Crystal record: Rb2NaRhI6 (P-3m1)

This crystal was derived from Rb2NaRhBr6 (P-3m1; itself a constructed crystal) by replacing Br by I.

Method
Our DFT code relaxed the cell in r2SCAN, with our DFT code's soft PAW datasets, plane waves to 500 eV, Gaussian smearing of 0.02 eV. That geometry also served for the hybrid HSE06 (VASP). A copy was also relaxed with PBEsol (VASP).

Computing times, on virtual CPUs of a shared AMD EPYC server
Method | k-points | One run
r2SCAN (our DFT code) | 4×4×4 | 54 s on 1 CPU
PBEsol (VASP) | 4×4×4 | not given
r2SCAN+D3(BJ) (our DFT code) | 4×4×4 | 28 s on 1 CPU
TASK (VASP) | 4×4×4 | not given
DD-r2SCANH (VASP) | 2×2×2 | not given
HSE06 (VASP) | 2×2×2 | not given
PBEsol+DMFT (w2dynamics) | 4×6×6 | not given
One run is the wall time to compute the 10-atom cell from scratch, at fixed geometry with those k-points, plus any analysis of its bands, orbitals and charges, which differs between methods. One run of DD-r2SCANH (VASP) leaves out the run for its permittivity. DMFT's k-points and times are for primitive cells, which can have fewer atoms, and one run covers its bands and all the iterations of its loop.

Spin-orbit coupling is left out of the properties listed below, though the crystal holds I. The formation energy's elemental references include the I2 molecule.

Properties
Band gap (eV): r2SCAN gives 1.51, HSE06 gives 2.17, PBEsol gives 1.24
Formation energy (eV/atom): r2SCAN gives −1.243, PBEsol gives −1.117
Volume per atom (Å³): r2SCAN gives 42.38, PBEsol gives 40.60
Bulk modulus (GPa): PBEsol gives 8

In r2SCAN the gap is indirect; the valence edge is mainly I p; the conduction edge is mainly Rh d and I p. The hybrid DD-r2SCANH in the program VASP disagrees on the band gap, giving 3.15 eV. LDA in our DFT code disagrees on the volume per atom, giving 37.37 Å³. Dynamical mean-field theory (PBEsol+DMFT in w2dynamics; U = 4.5 eV and J = 0.67 eV on Rh d; a static U of 3 eV on I p) describes the paramagnet at 600 K. Such results depend on U and J, and a gap is typically 0.6 eV off. The paramagnet is an insulator, whose states are 39% Rh d just below the gap and 41% just above. It has a gap of about 1.5 eV and no large unscreened d moment.

Stability
At 0 K, r2SCAN finds a vibration that is very soft or unstable.

Structure
The crystal is trigonal (P-3m1). Its primitive cell in POSCAR format:
Rb2NaRhI6
1.0
8.0343 0 0
-4.0171 6.9579 0
0 0 7.5806
Na I Rb Rh
1 6 2 1
Direct
0 0 0
0.1592 0.8408 0.7067
0.8408 0.1592 0.2933
0.1592 0.3185 0.7067
0.8408 0.6815 0.2933
0.6815 0.8408 0.7067
0.3185 0.1592 0.2933
0.3333 0.6667 0.3245
0.6667 0.3333 0.6755
0 0 0.5